Relaxed structures from a DFT study of interstitial H near the interface of HfO2/SiO2 on Si0.5Ge0.5(001) strained to Si

They can include metastable forms and reference structures, such as a clean host or a free molecule. Learned potentials proposed many of the starting structures, and made any amorphous part.

A periodic cell (Ge40H5Hf33O130Si82, net moment 1 μB), relaxed in r2SCAN:
290
Lattice="10.8885 0 0 0 10.8885 0 1.0953 -0.3708 38.3968" pbc="T T T"
O 2.85 2.766 0.009
O 8.315 8.143 0.054
Si 9.467 9.287 0.141
Si 4.04 3.876 0.165
Si 1.976 7.069 0.247
Si 4.04 9.454 0.23
Si 1.601 1.755 0.276
Si 7.218 6.983 0.348
Si 7.492 1.824 0.432
Si 9.124 3.634 0.438
Si 0.208 8.125 1.441
Si 2.839 0.109 1.5
Si 5.652 2.768 1.546
Ge 5.607 8.242 1.532
Si 8.485 0.061 1.573
Si 3.034 5.506 1.58
Ge 0.078 2.815 1.68
Si 8.315 5.429 1.683
Si 4.259 1.401 2.914
Si 9.766 6.811 2.941
Ge 1.545 9.535 2.888
Ge 7.02 9.622 2.943
Ge 1.557 4.217 2.981
Ge 4.321 6.86 3.032
Ge 9.755 1.338 3.112
Ge 6.934 4.11 3.066
Si 5.59 0.046 4.347
Si 2.921 2.767 4.308
Si 8.389 8.193 4.296
Si 8.362 2.756 4.42
Si 0.176 5.513 4.411
Si 2.927 8.244 4.359
Ge 0.263 -0.029 4.454
Ge 5.639 5.506 4.497
Ge 1.618 1.433 5.805
Ge 6.983 1.382 5.764
Ge 4.196 4.112 5.801
Si 9.725 4.121 5.79
Ge 1.576 6.868 5.764
Ge 7.066 6.904 5.823
Ge 9.68 9.526 5.792
Si 4.277 9.575 5.776
Si 2.958 0.045 7.191
Si 8.362 0.052 7.174
Ge 5.621 2.761 7.19
Si 11.062 2.757 7.186
Si 2.91 5.526 7.198
Si 8.395 5.478 7.188
Si 5.62 8.227 7.195
Ge 11.079 8.188 7.217
Ge 4.271 1.404 8.636
Si 9.703 1.394 8.572
Ge 1.562 4.135 8.568
Ge 7.002 4.15 8.597
Si 4.278 6.846 8.588
Ge 9.694 6.832 8.64
Ge 1.575 9.591 8.602
Ge 7.029 9.578 8.584
Si 11.015 0.015 9.968
Ge 5.685 0.055 10.044
Si 8.35 2.744 9.966
Si 2.949 2.832 9.994
Si 5.606 5.488 9.998
Ge 11.086 5.466 10.041
Si 2.952 8.21 9.981
Si 8.363 8.232 10.027
Ge 1.555 1.397 11.25
Ge 9.646 4.1 11.405
Si 4.287 4.16 11.44
Ge 1.575 6.893 11.409
Ge 6.974 6.858 11.39
Ge 4.322 9.534 11.422
Si 9.69 9.576 11.439
Ge 7.033 1.456 11.492
Si 2.948 0.112 12.656
Ge 11.056 2.671 12.721
Si 8.337 5.53 12.797
Si 2.971 5.564 12.804
Si 11.052 8.217 12.813
Si 8.344 0.012 12.882
Si 5.604 2.797 12.885
Ge 5.666 8.167 12.957
Ge 1.57 4.116 14.007
Ge 1.659 9.601 14.037
Si 4.251 1.347 14.179
Si 9.694 6.857 14.2
Ge 9.769 1.284 14.259
Ge 7.008 4.181 14.252
Ge 4.246 6.819 14.41
Ge 7.047 9.608 14.435
Si 2.641 2.55 15.38
Si 10.916 5.239 15.357
Si 0.584 0.192 15.519
Si 8.714 2.997 15.475
Si 3.315 8.767 15.546
Si 5.074 10.465 15.525
Si 8.264 7.968 15.764
O 1.571 1.427 15.916
O 9.865 4.084 15.939
O 6.889 7.097 15.993
Si 6.586 5.511 16.196
H 0.77 5.879 16.463
O 3.074 3.332 16.74
O 8.051 2.315 16.802
H 5.325 0.057 16.915
O 11.239 10.278 16.929
H 7.726 5.065 17.041
O 2.521 8.682 17.009
O 5.257 5.339 17.127
O 8.948 8.092 17.266
Si 1.321 9.367 17.881
Si 2.559 3.383 18.275
O 10.041 5.916 18.327
Si 7.819 2.695 18.359
O 1.025 3.95 18.365
O 6.343 3.372 18.483
Si 9.816 7.509 18.521
O 11.259 8.241 18.548
Si 5.279 4.59 18.562
O 9.179 3.486 18.815
O 2.672 1.902 18.892
O 3.746 4.256 18.99
Si 10.476 4.482 18.964
O 2.005 10.25 19.05
O 7.607 1.366 19.227
O 5.941 5.549 19.687
Si 2.087 0.763 19.863
O 9.044 7.756 19.957
O 11.462 1.257 20.221
O 6.708 10.033 20.32
O 10.728 4.706 20.536
Si 7.578 0.506 20.581
O 9.159 0.208 20.864
O 2.957 0.604 21.209
Si 6.418 5.156 21.187
Si 10.43 1.012 21.415
O 7.863 4.5 21.444
Si 9.238 7.984 21.558
Hf 6.038 8.772 21.654
O 5.316 4.119 21.809
O 7.071 1.225 21.933
O 6.422 6.636 21.874
O 10.412 8.938 21.935
O 3.3 5.745 22.014
Hf 9.758 4.452 22.172
O 4.184 8.219 22.219
O 10.08 2.403 22.252
O 9.357 6.566 22.4
O 7.9 8.555 22.393
O 2.863 3.142 22.523
O 1.589 7.678 22.499
Si 3.917 4.349 22.552
O 11.119 0.274 22.685
Si 3.055 7.173 22.716
O 5.444 10.26 22.904
Hf 3.165 1.029 23.129
O 11.33 4.812 23.486
Hf 0.736 9.221 23.469
O 2.63 9.944 23.623
Hf 7.63 6.631 23.678
Hf 6.611 0.856 23.838
O 4.926 1.947 23.905
O 1.626 1.807 24.1
O 3.876 4.586 24.207
O 6.509 5.003 24.163
Hf 10.473 1.531 24.308
O 8.442 1.973 24.326
O 8.9 4.863 24.293
O 3.392 7.199 24.389
O 5.924 7.615 24.382
Hf 1.876 3.824 24.524
Hf 4.484 9.191 24.463
O 11.505 7.821 25.006
Hf 10.471 6.027 25.08
O 8.779 7.453 25.127
O 10.669 10.589 25.073
O 6.258 10.158 25.215
Hf 7.54 3.6 25.349
Hf 5.081 5.922 25.326
O 3.749 0.334 25.393
O 11.027 3.074 25.602
O 1.419 5.475 25.814
O 6.613 1.676 25.862
Hf 4.576 2.198 26.046
O 2.751 3.006 26.249
O 5.627 4.009 26.275
Hf 2.199 7.315 26.353
O 3.756 8.773 26.366
O 6.74 6.274 26.661
O 3.802 6.023 26.85
O 8.638 9.767 26.856
O 9.826 5.992 26.951
Hf 6.857 -0.241 27.08
Hf 8.338 7.587 27.121
Hf 10.558 10.412 27.129
O 1.487 0.771 27.185
O 8.034 3.756 27.24
O 1.322 9.118 27.206
Hf 3.057 10.475 27.238
O 9.956 1.446 27.365
Hf 0.976 2.711 27.502
O 4.727 0.898 27.682
O 6.526 8.824 27.886
Hf 6.548 4.916 28.229
O 1.986 6.904 28.411
O 10.014 7.949 28.352
O 7.298 1.137 28.516
O 10.424 3.911 28.539
Hf 8.912 2.492 28.71
O 2.273 3.796 28.66
O 4.939 3.678 28.799
Hf 3.422 5.471 28.834
O 8.061 6.175 28.885
Hf 9.992 5.853 29.088
O 5.266 6.393 29.184
O 2.809 9.723 29.202
O 10.656 10.334 29.212
Hf 0.874 8.512 29.315
Hf 5.632 1.882 29.536
O 0.961 1.867 29.68
O 7.336 3.469 29.735
Hf 5.802 8.335 29.719
O 5.447 10.493 29.995
O 3.763 1.511 30.227
O 11.104 6.939 30.449
Hf 2.392 2.972 30.537
O 9.313 1.88 30.605
O 2.943 5.117 30.719
O 7.42 8.213 30.696
Hf 10.935 0.491 30.92
Hf 3.643 10.368 30.853
O 9.571 4.67 31.067
O 4.439 8.475 31.218
O 0.956 9.364 31.222
O 5.884 2.51 31.57
Hf 7.963 3.246 31.726
O 1.981 0.862 31.934
O 1.088 3.692 31.984
Si 10.609 4.507 32.286
Si 7.745 8.407 32.266
O 3.533 3.382 32.406
O 7.108 4.93 32.405
O 9.205 7.844 32.533
Hf 11.198 7.872 32.476
O 9.914 0.095 32.61
O 2.427 7.216 32.591
O 7.495 9.954 32.643
Si 4.866 2.605 32.847
Hf 2.546 5.188 32.793
O 7.837 1.707 32.957
O 11.266 5.816 32.955
O 3.247 9.842 33.028
O 6.533 7.593 33.08
O 4.296 1.121 33.218
Si 8.44 0.249 33.252
Si 2.783 0.479 33.322
O 4.757 5.947 33.272
Hf 4.09 7.956 33.286
O 9.789 3.585 33.38
Si 6.407 5.941 33.419
O 5.471 3.328 34.179
O 11.226 8.729 34.264
O 1.956 0.782 34.639
O 2.469 5.205 34.755
O 7.216 5.846 34.834
O 8.29 0.072 34.876
Si 10.009 3.439 35.044
O 3.45 7.622 35.145
O 11.533 2.884 35.389
O 8.808 2.521 35.578
O 9.676 4.924 35.574
O 9.289 7.476 35.574
O 3.512 2.551 35.654
Si 5.139 2.808 35.707
Si 10.787 8.149 35.697
O 6.218 1.575 35.841
Si 1.983 1.961 35.763
Si 8.523 6.063 35.788
Si 2.473 6.461 35.77
Si 7.831 1.251 35.88
O 11.854 6.989 36.059
O 10.845 9.229 36.942
O 5.473 3.808 36.955
O 1.893 1.264 37.223
O 2.898 5.895 37.236
O 7.919 5.97 37.294
O 8.164 0.794 37.384
H 5.739 9.633 37.384
H 10.697 3.68 37.502
O 4.012 7.965 38.21

A periodic cell (Ge40H5Hf33O130Si82, charge -1), relaxed in r2SCAN:
290
Lattice="10.8885 0 0 0 10.8885 0 1.0953 -0.3708 38.3968" pbc="T T T"
O 8.282 8.143 0.022
Si 9.437 9.285 0.133
Si 4.011 3.874 0.16
Si 1.944 7.067 0.245
Si 4.001 9.451 0.213
Si 1.574 1.753 0.269
Si 7.189 6.984 0.338
Si 7.461 1.824 0.427
Si 9.089 3.633 0.426
Si 0.173 8.122 1.432
Si 2.805 0.105 1.487
Si 5.618 2.764 1.536
Ge 5.57 8.241 1.511
Si 8.452 0.059 1.56
Si 3.003 5.505 1.571
Ge 10.933 2.814 1.663
Si 8.281 5.428 1.671
Si 4.221 1.399 2.901
Si 9.727 6.81 2.929
Ge 1.506 9.536 2.878
Ge 6.98 9.624 2.922
Ge 1.52 4.217 2.964
Ge 4.288 6.861 3.019
Ge 9.72 1.338 3.098
Ge 6.897 4.111 3.056
Si 5.55 0.044 4.33
Si 2.879 2.766 4.29
Si 2.888 8.243 4.344
Si 8.344 8.196 4.274
Ge 0.221 -0.029 4.445
Si 8.323 2.752 4.406
Si 0.139 5.511 4.394
Ge 5.6 5.507 4.489
Ge 6.939 1.379 5.747
Ge 1.534 6.869 5.746
Ge 1.575 1.44 5.789
Ge 4.149 4.111 5.785
Si 9.685 4.122 5.77
Ge 7.023 6.917 5.806
Ge 9.629 9.524 5.774
Si 4.233 9.578 5.759
Si 2.911 0.048 7.169
Si 8.309 0.044 7.16
Ge 5.576 2.76 7.17
Si 11.018 2.761 7.173
Si 2.862 5.525 7.181
Si 8.357 5.49 7.157
Si 5.571 8.232 7.183
Ge 11.028 8.185 7.194
Si 9.651 1.393 8.547
Ge 4.223 1.403 8.612
Ge 1.514 4.144 8.561
Ge 6.962 4.167 8.552
Si 4.225 6.847 8.57
Ge 9.649 6.828 8.626
Ge 1.519 9.594 8.569
Ge 6.975 9.576 8.583
Si 10.955 0.004 9.939
Si 8.299 2.761 9.917
Si 2.883 8.212 9.95
Ge 5.626 0.067 10.032
Si 2.906 2.835 9.974
Si 5.571 5.492 9.962
Ge 11.03 5.469 10.043
Si 8.313 8.217 10.017
Ge 1.497 1.396 11.206
Ge 6.991 1.493 11.441
Ge 9.585 4.088 11.393
Si 4.268 4.162 11.408
Ge 6.916 6.847 11.386
Ge 1.504 6.915 11.412
Ge 4.251 9.526 11.385
Si 9.613 9.591 11.418
Si 2.881 0.112 12.607
Ge 10.998 2.643 12.694
Si 2.928 5.558 12.744
Si 8.195 -0.02 12.817
Si 8.263 5.489 12.801
Si 10.964 8.241 12.825
Si 5.58 2.811 12.873
Ge 5.657 8.255 12.908
Ge 1.588 4.065 13.939
Ge 1.579 9.645 14.021
Si 4.226 1.306 14.121
Ge 9.662 1.241 14.183
Si 9.648 6.794 14.185
Ge 6.947 4.18 14.338
Ge 4.129 6.908 14.302
Ge 7.153 9.455 14.464
Si 2.633 2.502 15.329
Si 10.93 5.164 15.27
Si 5.106 10.419 15.403
Si 0.495 0.219 15.494
Si 8.708 2.952 15.45
Si 3.258 8.834 15.477
Si 5.739 5.854 15.628
O 1.495 1.458 15.883
O 9.94 3.962 15.866
O 6.726 7.12 16.009
Si 8.358 7.023 16.139
H 0.738 5.812 16.408
H 8.471 5.623 16.635
O 3.125 3.277 16.687
H 5.266 0.026 16.807
O 8.198 2.221 16.827
O 11.212 10.315 16.936
O 2.494 8.713 16.969
O 5.152 5.396 17.081
O 8.93 7.903 17.411
Si 1.312 9.399 17.854
Si 2.688 3.321 18.238
Si 7.942 2.715 18.335
O 6.559 3.554 18.302
O 1.17 3.903 18.41
Si 5.375 4.636 18.467
O 10.251 5.885 18.468
Si 9.902 7.451 18.623
O 11.277 8.286 18.588
O 9.322 3.451 18.823
O 2.786 1.84 18.861
O 3.899 4.151 18.96
Si 10.633 4.416 19.016
O 2.01 10.242 19.055
O 7.569 1.485 19.302
O 5.972 5.581 19.653
Si 2.153 0.751 19.847
O 9.109 7.691 20.051
O 0.669 1.316 20.242
O 6.784 10.052 20.332
Si 7.641 0.535 20.587
O 10.844 4.593 20.607
O 9.237 0.244 20.799
Si 6.444 5.171 21.146
O 3.024 0.581 21.201
Si 10.499 1.029 21.401
O 7.898 4.526 21.417
Si 9.268 7.964 21.631
Hf 6.08 8.775 21.633
O 5.348 4.135 21.789
O 6.447 6.635 21.871
O 7.168 1.198 21.981
O 3.316 5.744 22.007
O 10.4 8.961 22.014
Hf 9.779 4.433 22.178
O 4.228 8.213 22.238
O 10.095 2.385 22.277
O 7.91 8.532 22.433
O 2.9 3.133 22.506
Si 3.946 4.348 22.53
O 9.41 6.553 22.48
O 1.62 7.697 22.486
O 11.187 0.282 22.67
Si 3.08 7.174 22.71
O 5.491 10.242 22.906
Hf 3.198 1.029 23.109
O 11.347 4.797 23.501
Hf 0.778 9.231 23.485
O 2.677 9.945 23.626
Hf 7.633 6.604 23.69
Hf 6.646 0.833 23.858
O 4.96 1.928 23.905
O 1.664 1.808 24.101
O 3.898 4.576 24.192
O 6.521 4.974 24.17
Hf 10.505 1.528 24.297
O 8.913 4.837 24.318
O 8.473 1.957 24.361
O 3.404 7.186 24.388
O 5.939 7.584 24.407
Hf 1.905 3.819 24.523
Hf 4.515 9.173 24.457
O 11.527 7.816 25.006
Hf 10.483 6.023 25.069
O 8.784 7.438 25.137
O 10.698 10.585 25.068
O 6.281 10.133 25.227
Hf 5.092 5.898 25.331
O 3.776 0.325 25.408
Hf 7.56 3.582 25.361
O 11.054 3.056 25.604
O 1.431 5.468 25.814
O 6.63 1.653 25.88
Hf 4.592 2.179 26.047
O 2.774 3.003 26.252
O 5.642 3.991 26.286
Hf 2.214 7.304 26.352
O 3.77 8.76 26.363
O 6.753 6.255 26.668
O 3.813 6.007 26.852
O 9.845 5.984 26.949
O 8.657 9.757 26.86
Hf 6.877 -0.252 27.088
Hf 8.35 7.572 27.124
Hf 10.576 10.405 27.126
O 1.507 0.76 27.185
O 1.336 9.108 27.207
Hf 3.076 10.462 27.238
O 8.049 3.743 27.253
O 9.973 1.435 27.371
Hf 0.992 2.7 27.498
O 4.741 0.889 27.694
O 6.539 8.812 27.89
Hf 6.56 4.902 28.235
O 2.001 6.896 28.412
O 10.026 7.937 28.356
O 7.315 1.122 28.529
O 10.441 3.899 28.539
Hf 8.929 2.48 28.716
O 2.285 3.784 28.66
O 4.949 3.671 28.809
Hf 3.434 5.458 28.836
O 8.076 6.16 28.887
Hf 10.008 5.84 29.085
O 5.276 6.383 29.187
O 2.821 9.711 29.205
O 10.669 10.323 29.208
Hf 0.885 8.499 29.315
Hf 5.643 1.871 29.539
O 0.969 1.854 29.678
O 7.345 3.453 29.739
Hf 5.804 8.325 29.718
O 5.457 10.484 30.001
O 3.771 1.501 30.227
O 11.118 6.924 30.446
Hf 2.397 2.96 30.535
O 9.327 1.872 30.611
O 2.947 5.106 30.718
O 7.423 8.198 30.691
Hf 10.942 0.478 30.92
Hf 3.652 10.36 30.856
O 9.575 4.662 31.058
O 4.442 8.464 31.218
O 0.956 9.351 31.222
O 5.884 2.504 31.57
Hf 7.967 3.236 31.729
O 1.986 0.849 31.928
O 1.087 3.679 31.979
Si 10.609 4.496 32.279
Si 7.746 8.39 32.262
O 3.529 3.369 32.403
O 7.104 4.922 32.392
O 9.205 7.823 32.523
Hf 11.198 7.859 32.476
O 9.915 0.082 32.607
O 2.424 7.206 32.587
O 7.499 9.936 32.636
Si 4.864 2.596 32.845
Hf 2.544 5.176 32.792
O 7.833 1.689 32.944
O 11.266 5.803 32.951
O 3.247 9.831 33.027
O 6.53 7.58 33.072
Si 8.439 0.234 33.248
O 4.297 1.108 33.209
Si 2.783 0.469 33.32
O 4.752 5.935 33.262
Hf 4.087 7.943 33.287
O 9.777 3.576 33.367
Si 6.402 5.927 33.41
O 5.465 3.323 34.173
O 11.214 8.727 34.254
O 1.946 0.772 34.627
O 2.466 5.195 34.749
O 7.207 5.831 34.822
O 8.28 0.061 34.869
Si 9.996 3.43 35.035
O 3.442 7.609 35.138
O 11.521 2.875 35.367
O 3.499 2.542 35.631
O 8.79 2.512 35.556
O 9.665 4.917 35.556
O 9.276 7.467 35.551
Si 5.125 2.801 35.702
Si 10.771 8.144 35.689
O 6.202 1.564 35.822
Si 1.97 1.953 35.753
Si 8.512 6.055 35.781
Si 2.46 6.451 35.768
Si 7.815 1.242 35.872
O 11.839 6.98 36.034
O 5.455 3.802 36.944
O 10.828 9.223 36.928
O 1.874 1.256 37.206
O 2.871 5.885 37.231
O 7.902 5.962 37.278
O 8.145 0.79 37.372
H 5.693 9.63 37.361
H 10.651 3.669 37.482
O 3.972 7.963 38.186
O 3.915 2.396 38.377

A periodic cell (Ge40H5Hf33O130Si82, charge +1), relaxed in r2SCAN:
290
Lattice="10.8885 0 0 0 10.8885 0 1.0953 -0.3708 38.3968" pbc="T T T"
O 2.841 2.745 0.006
O 8.305 8.122 0.055
Si 9.456 9.267 0.142
Si 4.029 3.856 0.162
Si 1.965 7.048 0.243
Si 4.029 9.434 0.226
Si 1.589 1.736 0.267
Si 7.207 6.962 0.345
Si 7.481 1.804 0.427
Si 9.113 3.614 0.434
Si 0.197 8.102 1.439
Si 2.825 0.088 1.492
Si 5.641 2.745 1.541
Ge 5.595 8.221 1.528
Si 8.472 0.04 1.57
Si 3.022 5.484 1.578
Ge 0.066 2.792 1.674
Si 8.302 5.406 1.68
Si 4.246 1.377 2.908
Si 9.755 6.786 2.936
Ge 1.534 9.513 2.883
Ge 7.008 9.598 2.94
Ge 1.545 4.193 2.975
Ge 4.311 6.838 3.028
Ge 9.744 1.316 3.108
Ge 6.922 4.085 3.063
Si 5.576 0.021 4.34
Si 2.908 2.742 4.301
Si 8.377 8.167 4.291
Si 8.35 2.732 4.416
Si 0.163 5.487 4.405
Si 2.916 8.221 4.353
Ge 0.25 10.836 4.449
Ge 5.628 5.481 4.494
Ge 1.607 1.408 5.801
Ge 6.97 1.354 5.757
Ge 4.181 4.088 5.796
Si 9.714 4.096 5.786
Ge 1.563 6.844 5.755
Ge 7.06 6.873 5.821
Ge 9.667 9.501 5.786
Si 4.265 9.55 5.771
Si 2.946 0.02 7.187
Si 8.346 0.022 7.168
Ge 5.609 2.736 7.179
Si 11.05 2.731 7.18
Si 8.389 5.449 7.192
Si 2.893 5.501 7.189
Si 5.609 8.196 7.184
Ge 11.067 8.163 7.208
Ge 4.261 1.383 8.628
Si 9.689 1.365 8.561
Ge 1.547 4.112 8.565
Ge 6.993 4.113 8.594
Si 4.266 6.817 8.574
Ge 9.692 6.806 8.641
Ge 7.014 9.541 8.579
Ge 1.562 9.563 8.595
Ge 5.672 0.028 10.029
Si 10.998 -0.01 9.955
Si 8.337 2.7 9.964
Si 2.939 2.813 9.986
Ge 11.076 5.441 10.05
Si 5.589 5.455 9.981
Si 2.943 8.18 9.965
Si 8.352 8.2 10.025
Ge 1.544 1.374 11.23
Si 4.296 4.121 11.436
Ge 9.618 4.072 11.401
Ge 6.961 6.811 11.378
Ge 1.588 6.86 11.412
Ge 4.294 9.525 11.403
Si 9.68 9.549 11.431
Ge 7.029 1.394 11.493
Si 2.917 0.091 12.642
Ge 11.038 2.64 12.698
Si 2.984 5.531 12.805
Si 8.276 5.457 12.805
Si 11.061 8.205 12.785
Si 8.336 -0.046 12.903
Si 5.612 2.749 12.87
Ge 5.663 8.177 12.899
Ge 1.589 4.06 13.993
Ge 1.612 9.616 14.043
Si 9.669 6.843 14.121
Si 4.242 1.313 14.152
Ge 9.74 1.285 14.252
Ge 6.943 4.118 14.32
Ge 4.208 6.887 14.375
Ge 7.023 9.533 14.466
Si 10.848 5.18 15.217
Si 2.647 2.503 15.381
Si 0.54 0.201 15.518
Si 8.676 2.96 15.487
Si 3.268 8.797 15.526
Si 5.053 10.445 15.521
Si 5.833 5.778 15.659
Si 8.245 7.835 15.744
O 1.558 1.413 15.935
O 9.793 4.114 15.927
O 7.062 6.771 16.09
H 0.689 5.838 16.386
O 3.102 3.3 16.73
H 5.293 0.038 16.913
O 8.198 2.203 16.855
O 11.212 10.289 16.942
O 2.498 8.686 17.009
O 5.115 5.449 17.084
O 8.969 8.023 17.244
H 10.784 5.905 17.381
Si 1.325 9.406 17.88
O 6.513 3.595 18.211
Si 7.867 2.728 18.346
Si 2.662 3.34 18.284
O 10.242 5.914 18.256
O 1.118 3.937 18.415
Si 5.34 4.676 18.474
Si 9.816 7.589 18.54
O 11.26 8.27 18.561
O 9.251 3.501 18.818
O 2.735 1.868 18.905
O 3.862 4.196 18.974
Si 10.583 4.385 19.055
O 2 10.258 19.067
O 7.455 1.537 19.322
O 5.969 5.592 19.646
Si 2.117 0.761 19.896
O 9.04 7.654 19.953
O 0.619 1.307 20.245
O 6.706 10.075 20.308
Si 7.567 0.549 20.592
O 10.738 4.795 20.569
O 9.173 0.276 20.716
O 2.982 0.582 21.234
Si 6.42 5.201 21.159
Si 10.416 1.041 21.389
O 7.866 4.535 21.398
Si 9.239 7.983 21.565
Hf 6.027 8.819 21.661
O 5.322 4.162 21.78
O 6.432 6.678 21.849
O 10.431 8.942 21.843
O 7.137 1.195 21.995
O 3.289 5.757 21.992
O 10.057 2.432 22.214
Hf 9.726 4.46 22.217
O 4.176 8.232 22.176
O 9.356 6.584 22.418
O 7.909 8.59 22.37
O 2.893 3.141 22.511
Si 3.925 4.369 22.537
O 1.583 7.69 22.475
O 11.025 0.269 22.675
Si 3.052 7.189 22.693
O 5.416 10.291 22.917
Hf 3.194 1.039 23.155
Hf 0.723 9.227 23.442
O 11.327 4.816 23.476
O 2.604 9.951 23.618
Hf 7.614 6.661 23.684
Hf 6.617 0.854 23.889
O 4.949 1.973 23.928
O 1.608 1.809 24.053
O 6.509 5.028 24.146
O 3.871 4.613 24.188
Hf 10.463 1.528 24.316
O 8.443 1.994 24.335
O 8.897 4.866 24.267
O 3.388 7.222 24.367
O 5.915 7.64 24.363
Hf 1.877 3.827 24.513
Hf 4.463 9.207 24.472
O 11.498 7.828 24.98
Hf 10.467 6.037 25.076
O 8.773 7.461 25.124
O 10.668 10.59 25.069
O 6.248 10.157 25.233
Hf 5.073 5.934 25.317
O 3.743 0.343 25.372
Hf 7.529 3.612 25.351
O 11.034 3.077 25.591
O 1.418 5.484 25.796
O 6.622 1.679 25.887
Hf 4.581 2.204 26.072
O 2.751 3.004 26.225
O 5.618 4.018 26.248
Hf 2.19 7.321 26.345
O 3.749 8.778 26.364
O 6.738 6.271 26.644
O 3.794 6.032 26.835
O 9.826 5.994 26.942
O 8.628 9.771 26.858
Hf 6.841 -0.25 27.108
Hf 8.331 7.591 27.127
Hf 10.547 10.415 27.131
O 1.483 0.774 27.17
O 8.031 3.762 27.233
O 1.311 9.116 27.197
Hf 3.043 10.474 27.243
O 9.951 1.452 27.354
Hf 0.969 2.712 27.499
O 4.727 0.873 27.676
O 6.529 8.803 27.888
Hf 6.544 4.917 28.225
O 1.979 6.904 28.399
O 10.004 7.948 28.351
O 7.3 1.132 28.526
O 10.422 3.913 28.53
O 2.279 3.787 28.644
Hf 8.91 2.492 28.712
O 4.943 3.652 28.76
Hf 3.409 5.47 28.824
O 8.054 6.178 28.875
Hf 9.986 5.851 29.091
O 5.259 6.377 29.174
O 2.796 9.726 29.195
O 10.651 10.334 29.205
Hf 0.865 8.51 29.314
Hf 5.634 1.881 29.543
O 0.956 1.866 29.665
O 7.334 3.474 29.73
Hf 5.798 8.319 29.724
O 5.445 10.478 29.982
O 3.763 1.506 30.218
O 11.103 6.934 30.442
Hf 2.387 2.966 30.531
O 9.313 1.884 30.601
O 2.941 5.107 30.705
O 7.413 8.194 30.698
Hf 3.643 10.361 30.849
Hf 10.932 0.489 30.919
O 9.567 4.673 31.057
O 4.428 8.465 31.209
O 0.943 9.361 31.218
O 5.878 2.513 31.564
Hf 7.96 3.248 31.729
O 1.977 0.861 31.922
O 1.082 3.69 31.972
Si 10.604 4.506 32.278
Si 7.739 8.399 32.269
O 3.526 3.377 32.397
O 7.101 4.93 32.4
O 9.2 7.837 32.533
Hf 11.191 7.869 32.48
O 9.907 0.093 32.602
O 2.421 7.212 32.586
O 7.49 9.948 32.631
Si 4.859 2.602 32.842
Hf 2.542 5.185 32.789
O 7.828 1.701 32.946
O 11.262 5.812 32.949
O 3.239 9.838 33.016
O 6.524 7.589 33.082
Si 8.432 0.243 33.245
O 4.291 1.114 33.202
Si 2.777 0.476 33.313
O 4.747 5.942 33.265
Hf 4.082 7.951 33.29
O 9.779 3.581 33.368
Si 6.398 5.936 33.418
O 5.462 3.322 34.175
O 11.218 8.722 34.266
O 1.948 0.776 34.627
O 2.461 5.195 34.747
O 7.206 5.836 34.831
O 8.282 0.063 34.866
Si 10 3.43 35.035
O 3.439 7.61 35.142
O 11.524 2.876 35.378
O 3.504 2.541 35.647
O 8.799 2.51 35.567
O 9.668 4.914 35.565
O 9.279 7.466 35.572
Si 5.13 2.797 35.702
Si 10.777 8.137 35.698
O 6.21 1.565 35.832
Si 1.974 1.953 35.754
Si 8.514 6.052 35.785
Si 2.462 6.448 35.768
Si 7.823 1.241 35.873
O 11.844 6.976 36.055
O 10.836 9.214 36.945
O 5.463 3.793 36.954
O 1.882 1.253 37.213
O 2.887 5.877 37.231
O 7.911 5.952 37.29
O 8.156 0.781 37.375
H 5.73 9.613 37.381
H 10.685 3.66 37.498
O 4.001 7.945 38.208
